Relaxed structures from a DFT study of CH3CH2CH2CH2 adsorbed on Ir(111)

They can include metastable forms and reference structures, such as a clean host or a free molecule. Learned potentials proposed many of the starting structures, and made any amorphous part.

A slab (C4H9Ir96), relaxed in rev-vdW-DF2 with the first 64 atoms held:
109
Lattice="10.9144 0 0 -5.4572 9.4522 0 0 0 30" pbc="T T F"
Ir 1.364 0.788 6
Ir 4.093 0.788 6
Ir 6.822 0.788 6
Ir 9.55 0.788 6
Ir 0 3.151 6
Ir 2.729 3.151 6
Ir 5.457 3.151 6
Ir 8.186 3.151 6
Ir -1.364 5.514 6
Ir 1.364 5.514 6
Ir 4.093 5.514 6
Ir 6.822 5.514 6
Ir -2.729 7.877 6
Ir 0 7.877 6
Ir 2.729 7.877 6
Ir 5.457 7.877 6
Ir 0 0 8.228
Ir 2.729 0 8.228
Ir 5.457 0 8.228
Ir 8.186 0 8.228
Ir -1.364 2.363 8.228
Ir 1.364 2.363 8.228
Ir 4.093 2.363 8.228
Ir 6.822 2.363 8.228
Ir -2.729 4.726 8.228
Ir 0 4.726 8.228
Ir 2.729 4.726 8.228
Ir 5.457 4.726 8.228
Ir -4.093 7.089 8.228
Ir -1.364 7.089 8.228
Ir 1.364 7.089 8.228
Ir 4.093 7.089 8.228
Ir 0 1.575 10.456
Ir 2.729 1.575 10.456
Ir 5.457 1.575 10.456
Ir 8.186 1.575 10.456
Ir -1.364 3.938 10.456
Ir 1.364 3.938 10.456
Ir 4.093 3.938 10.456
Ir 6.822 3.938 10.456
Ir -2.729 6.301 10.456
Ir 0 6.301 10.456
Ir 2.729 6.301 10.456
Ir 5.457 6.301 10.456
Ir -4.093 8.665 10.456
Ir -1.364 8.665 10.456
Ir 1.364 8.665 10.456
Ir 4.093 8.665 10.456
Ir 1.364 0.788 12.684
Ir 4.093 0.788 12.684
Ir 6.822 0.788 12.684
Ir 9.55 0.788 12.684
Ir 0 3.151 12.684
Ir 2.729 3.151 12.684
Ir 5.457 3.151 12.684
Ir 8.186 3.151 12.684
Ir -1.364 5.514 12.684
Ir 1.364 5.514 12.684
Ir 4.093 5.514 12.684
Ir 6.822 5.514 12.684
Ir -2.729 7.877 12.684
Ir 0 7.877 12.684
Ir 2.729 7.877 12.684
Ir 5.457 7.877 12.684
Ir 2.737 -0.001 14.902
Ir 1.367 2.361 14.895
Ir 4.098 2.356 14.902
Ir 6.825 2.356 14.895
Ir 9.55 2.355 14.904
Ir -2.723 4.724 14.898
Ir 0.008 4.729 14.901
Ir 2.731 4.729 14.901
Ir 5.46 4.723 14.898
Ir -4.09 7.088 14.9
Ir -1.354 7.089 14.898
Ir 1.37 7.103 14.918
Ir 4.091 7.091 14.901
Ir 0.017 9.443 14.92
Ir 2.721 9.443 14.919
Ir 5.454 9.448 14.91
Ir 0.017 1.577 17.08
Ir 2.737 1.571 17.082
Ir 5.462 1.586 17.076
Ir 8.195 1.587 17.078
Ir -1.351 3.935 17.087
Ir 1.376 3.931 17.081
Ir 4.105 3.931 17.083
Ir 6.834 3.935 17.08
Ir -2.717 6.294 17.083
Ir 0.002 6.289 17.077
Ir 2.746 6.277 17.077
Ir 5.474 6.286 17.08
Ir -4.072 8.657 17.082
Ir -1.366 8.653 17.076
Ir 4.121 8.651 17.091
Ir 1.374 8.66 17.226
H 4.092 8.629 19.105
C 1.323 8.718 19.365
H 7.913 1.116 19.576
H 0.315 9.088 19.607
H 1.383 7.671 19.702
C 7.837 0.116 20.061
H -0.531 1.318 20.11
C 3.758 8.944 20.152
C 10.29 0.402 20.717
H 3.713 7.977 20.683
H -5.1 9.359 20.734
H 7.488 0.326 21.093
H 10.041 0.705 21.747

A slab (C4H9Ir96), relaxed in rev-vdW-DF2 with the first 64 atoms held:
109
Lattice="10.9144 0 0 -5.4572 9.4522 0 0 0 30" pbc="T T F"
Ir 1.364 0.788 6
Ir 4.093 0.788 6
Ir 6.822 0.788 6
Ir 9.55 0.788 6
Ir 0 3.151 6
Ir 2.729 3.151 6
Ir 5.457 3.151 6
Ir 8.186 3.151 6
Ir -1.364 5.514 6
Ir 1.364 5.514 6
Ir 4.093 5.514 6
Ir 6.822 5.514 6
Ir -2.729 7.877 6
Ir 0 7.877 6
Ir 2.729 7.877 6
Ir 5.457 7.877 6
Ir 0 0 8.228
Ir 2.729 0 8.228
Ir 5.457 0 8.228
Ir 8.186 0 8.228
Ir -1.364 2.363 8.228
Ir 1.364 2.363 8.228
Ir 4.093 2.363 8.228
Ir 6.822 2.363 8.228
Ir -2.729 4.726 8.228
Ir 0 4.726 8.228
Ir 2.729 4.726 8.228
Ir 5.457 4.726 8.228
Ir -4.093 7.089 8.228
Ir -1.364 7.089 8.228
Ir 1.364 7.089 8.228
Ir 4.093 7.089 8.228
Ir 0 1.575 10.456
Ir 2.729 1.575 10.456
Ir 5.457 1.575 10.456
Ir 8.186 1.575 10.456
Ir -1.364 3.938 10.456
Ir 1.364 3.938 10.456
Ir 4.093 3.938 10.456
Ir 6.822 3.938 10.456
Ir -2.729 6.301 10.456
Ir 0 6.301 10.456
Ir 2.729 6.301 10.456
Ir 5.457 6.301 10.456
Ir -4.093 8.665 10.456
Ir -1.364 8.665 10.456
Ir 1.364 8.665 10.456
Ir 4.093 8.665 10.456
Ir 1.364 0.788 12.684
Ir 4.093 0.788 12.684
Ir 6.822 0.788 12.684
Ir 9.55 0.788 12.684
Ir 0 3.151 12.684
Ir 2.729 3.151 12.684
Ir 5.457 3.151 12.684
Ir 8.186 3.151 12.684
Ir -1.364 5.514 12.684
Ir 1.364 5.514 12.684
Ir 4.093 5.514 12.684
Ir 6.822 5.514 12.684
Ir -2.729 7.877 12.684
Ir 0 7.877 12.684
Ir 2.729 7.877 12.684
Ir 5.457 7.877 12.684
Ir 2.737 0.001 14.896
Ir 5.461 0.011 14.919
Ir 8.182 0.001 14.903
Ir 1.372 2.362 14.902
Ir 4.11 2.353 14.92
Ir 6.812 2.351 14.919
Ir 9.548 2.36 14.902
Ir 0.003 4.725 14.896
Ir 2.733 4.72 14.901
Ir 5.462 4.717 14.897
Ir 8.187 4.719 14.9
Ir -4.089 7.086 14.898
Ir -1.357 7.094 14.903
Ir 1.366 7.094 14.91
Ir 4.096 7.087 14.899
Ir -5.453 9.451 14.897
Ir 0.01 1.569 17.083
Ir 2.721 1.565 17.076
Ir 8.214 1.572 17.079
Ir -1.352 3.933 17.082
Ir 1.372 3.933 17.082
Ir 4.1 3.948 17.074
Ir 6.835 3.945 17.075
Ir -2.717 6.294 17.086
Ir 0.006 6.288 17.079
Ir 2.745 6.288 17.081
Ir 5.47 6.296 17.082
Ir 1.386 8.647 17.093
Ir -4.083 8.656 17.081
Ir -1.369 8.652 17.078
Ir 4.115 8.656 17.079
Ir 5.465 1.572 17.23
H 1.391 8.635 19.106
C 5.354 1.686 19.364
H 4.42 2.23 19.568
H 6.184 2.34 19.674
H -0.924 9.178 19.799
H 8.11 1.201 19.911
C 5.357 0.38 20.147
C 1.2 9.044 20.157
C 7.894 0.357 20.59
H 3.325 9.161 20.594
H 1.076 8.118 20.744
H 5.113 0.633 21.2
H 7.762 0.769 21.604

A slab (C4H9Ir96), relaxed in rev-vdW-DF2 with the first 64 atoms held:
109
Lattice="10.9144 0 0 -5.4572 9.4522 0 0 0 30" pbc="T T F"
Ir 1.364 0.788 6
Ir 4.093 0.788 6
Ir 6.822 0.788 6
Ir 9.55 0.788 6
Ir 0 3.151 6
Ir 2.729 3.151 6
Ir 5.457 3.151 6
Ir 8.186 3.151 6
Ir -1.364 5.514 6
Ir 1.364 5.514 6
Ir 4.093 5.514 6
Ir 6.822 5.514 6
Ir -2.729 7.877 6
Ir 0 7.877 6
Ir 2.729 7.877 6
Ir 5.457 7.877 6
Ir 0 0 8.228
Ir 2.729 0 8.228
Ir 5.457 0 8.228
Ir 8.186 0 8.228
Ir -1.364 2.363 8.228
Ir 1.364 2.363 8.228
Ir 4.093 2.363 8.228
Ir 6.822 2.363 8.228
Ir -2.729 4.726 8.228
Ir 0 4.726 8.228
Ir 2.729 4.726 8.228
Ir 5.457 4.726 8.228
Ir -4.093 7.089 8.228
Ir -1.364 7.089 8.228
Ir 1.364 7.089 8.228
Ir 4.093 7.089 8.228
Ir 0 1.575 10.456
Ir 2.729 1.575 10.456
Ir 5.457 1.575 10.456
Ir 8.186 1.575 10.456
Ir -1.364 3.938 10.456
Ir 1.364 3.938 10.456
Ir 4.093 3.938 10.456
Ir 6.822 3.938 10.456
Ir -2.729 6.301 10.456
Ir 0 6.301 10.456
Ir 2.729 6.301 10.456
Ir 5.457 6.301 10.456
Ir -4.093 8.665 10.456
Ir -1.364 8.665 10.456
Ir 1.364 8.665 10.456
Ir 4.093 8.665 10.456
Ir 1.364 0.788 12.684
Ir 4.093 0.788 12.684
Ir 6.822 0.788 12.684
Ir 9.55 0.788 12.684
Ir 0 3.151 12.684
Ir 2.729 3.151 12.684
Ir 5.457 3.151 12.684
Ir 8.186 3.151 12.684
Ir -1.364 5.514 12.684
Ir 1.364 5.514 12.684
Ir 4.093 5.514 12.684
Ir 6.822 5.514 12.684
Ir -2.729 7.877 12.684
Ir 0 7.877 12.684
Ir 2.729 7.877 12.684
Ir 5.457 7.877 12.684
Ir 2.736 0 14.895
Ir 5.461 0.012 14.916
Ir 8.183 -0.001 14.904
Ir 6.812 2.35 14.921
Ir -1.362 2.36 14.896
Ir 1.375 2.362 14.902
Ir 4.106 2.356 14.911
Ir 0.008 4.724 14.895
Ir 2.736 4.72 14.905
Ir 5.463 4.717 14.9
Ir 8.189 4.718 14.901
Ir -4.088 7.084 14.898
Ir -1.355 7.09 14.901
Ir 1.369 7.097 14.917
Ir 4.097 7.087 14.901
Ir -5.452 9.45 14.898
Ir 0.02 1.568 17.083
Ir 2.735 1.563 17.079
Ir 8.23 1.578 17.069
Ir -1.348 3.931 17.08
Ir 1.376 3.931 17.083
Ir 4.11 3.934 17.081
Ir 6.838 3.945 17.078
Ir -2.715 6.29 17.086
Ir 0.009 6.285 17.079
Ir 2.751 6.28 17.085
Ir 5.471 6.294 17.084
Ir -1.381 8.645 17.071
Ir 1.385 8.645 17.1
Ir -4.083 8.655 17.08
Ir 4.117 8.657 17.082
Ir 5.476 1.562 17.213
H 1.349 8.928 19.043
C 5.705 1.379 19.323
H 6.467 2.115 19.624
H 4.738 1.686 19.751
H -0.251 8.773 19.821
C 0.626 9.442 19.792
H 2.475 7.527 20.682
H 7.762 0.577 21.007
C 1.416 9.381 21.099
C 1.83 7.958 21.464
H 0.952 7.303 21.569
H 6.246 0.367 21.896
H 2.387 7.934 22.411
